Relaxed structures: GaAs0.25Sb0.75/In0.1875Al0.25Ga0.5625As0.3125Sb0.6875 on InP(001)

Each layer is strained to the substrate's lattice, and an alloy is one quasirandom cell.

Bulk In0.1875Al0.25Ga0.5625As0.3125Sb0.6875, strained in its (001) plane (4 Al, 5 As, 9 Ga, 3 In and 11 Sb atoms), relaxed in r2SCAN+rVV10:
32
Lattice="8.3226 0 0 0 8.3226 0 0 0 12.4371" pbc="T T T"
Ga 4.18 4.171 0.596
Ga 8.304 4.271 0.667
In 4.089 8.318 0.706
Ga 0.064 8.232 0.771
Sb 2.078 4.175 2.214
Sb 6.241 4.181 2.23
As 1.979 8.294 2.287
Sb 6.326 8.306 2.331
Al 2.006 1.966 3.728
Ga 6.301 2.109 3.821
Ga 6.28 6.215 3.848
Ga 2.023 6.327 3.758
Sb 4.145 2.031 5.254
Sb 4.139 6.291 5.261
Sb -0.001 2.049 5.48
Sb 8.321 6.267 5.474
Ga 0.006 4.161 7.016
In 4.132 4.172 6.97
In 4.266 8.309 7.112
Al 8.204 8.32 7.166
Sb 1.996 4.189 8.678
Sb 6.306 4.173 8.663
Sb 2.019 8.307 8.706
As 6.308 8.303 8.748
Ga 6.214 2.006 10.159
Al 2.173 2.101 10.219
Ga 6.287 6.307 10.23
Al 2.061 6.235 10.31
As 4.195 2.143 11.595
As 4.181 6.183 11.59
Sb 0.012 2.058 11.709
As 0.003 6.282 11.696

A superlattice of the two layers (5 Al, 12 As, 39 Ga, 4 In and 36 Sb atoms), relaxed in r2SCAN:
96
Lattice="8.3226 0 0 0 8.3226 0 0 0 36.9316" pbc="T T T"
Ga 4.123 4.116 0.7
Ga 0.037 4.169 0.679
Ga 4.055 0.042 0.83
Ga 0.1 8.315 0.761
Sb 6.258 4.138 2.219
As 2.049 0.028 2.279
Sb 6.265 0.013 2.258
Sb 2.064 4.149 2.286
Ga 2.077 6.346 3.717
Ga 1.987 1.995 3.787
Ga 6.351 2.083 3.84
Ga 6.239 6.229 3.776
As 0.017 2.063 5.287
Sb 4.157 2.067 5.271
Sb 0.01 6.251 5.317
Sb 4.145 6.255 5.322
Ga 8.32 0.111 6.787
Ga 0.012 4.043 6.767
Ga 4.166 0.029 6.867
Ga 4.145 4.131 6.851
Sb 2.065 0.054 8.389
Sb 6.259 0.057 8.389
Sb 2.058 4.102 8.394
Sb 6.258 4.105 8.391
Ga 2.068 6.24 9.861
Ga 6.252 6.256 9.873
Ga 2.081 2.077 10.049
Ga 6.237 2.063 10.062
As 0.008 2.054 11.426
As 4.148 2.064 11.437
Sb 0.007 6.265 11.429
Sb 4.151 6.253 11.435
Ga 8.31 4.058 12.823
Ga 0.072 0.102 12.937
Ga 4.073 0.114 12.948
Ga 4.17 4.044 12.882
As 2.062 0.076 14.401
Sb 6.245 0.06 14.444
Sb 2.048 4.121 14.387
Sb 6.273 4.099 14.445
Ga 2.067 6.347 15.777
Ga 1.997 2.014 15.946
Ga 6.249 6.247 15.928
Ga 6.35 2.071 16.1
Sb 4.109 6.212 17.408
Sb 0.048 6.276 17.44
As 0.062 2.039 17.491
Sb 4.124 2.115 17.477
Ga 0.054 4.071 18.881
Ga 0.07 0.08 18.999
Ga 4.103 4.179 19.041
In 4.055 8.305 19.196
Sb 6.294 4.145 20.484
As 1.898 0.015 20.649
Sb 6.383 0.023 20.65
Sb 2.014 4.154 20.609
Al 1.995 1.966 22.124
Ga 6.356 6.198 22.1
Ga 1.955 6.347 22.088
Ga 6.3 2.132 22.161
Sb 4.164 6.295 23.483
Sb 4.154 2.036 23.604
Sb 8.304 2.053 23.839
Sb 8.306 6.269 23.833
In 4.13 4.216 25.265
Ga 0.005 4.161 25.357
In 4.274 8.272 25.408
Al 8.197 0.001 25.506
Sb 2.004 4.195 26.996
Sb 6.298 4.181 26.977
Sb 2.027 8.299 27.023
As 6.302 8.296 27.065
Ga 6.218 2.007 28.46
Al 2.169 2.102 28.534
Ga 6.294 6.307 28.542
Al 2.054 6.232 28.633
As 4.204 2.146 29.882
As 4.191 6.179 29.878
Sb 0.003 2.058 30.038
As 8.317 6.278 30.027
Ga 4.214 4.17 31.309
In 4.098 8.318 31.405
Ga 8.279 4.273 31.451
Ga 0.065 8.223 31.546
Sb 2.121 4.179 32.899
Sb 6.206 4.188 33.03
As 2.026 8.281 33.011
Sb 6.291 8.298 33.076
Al 2.064 1.985 34.393
Ga 2.113 6.298 34.46
Ga 6.257 2.077 34.589
Ga 6.203 6.248 34.647
Sb 4.105 2.037 36.064
Sb 0.057 2.065 36.091
Sb 0.053 6.257 36.077
Sb 4.099 6.278 36.171
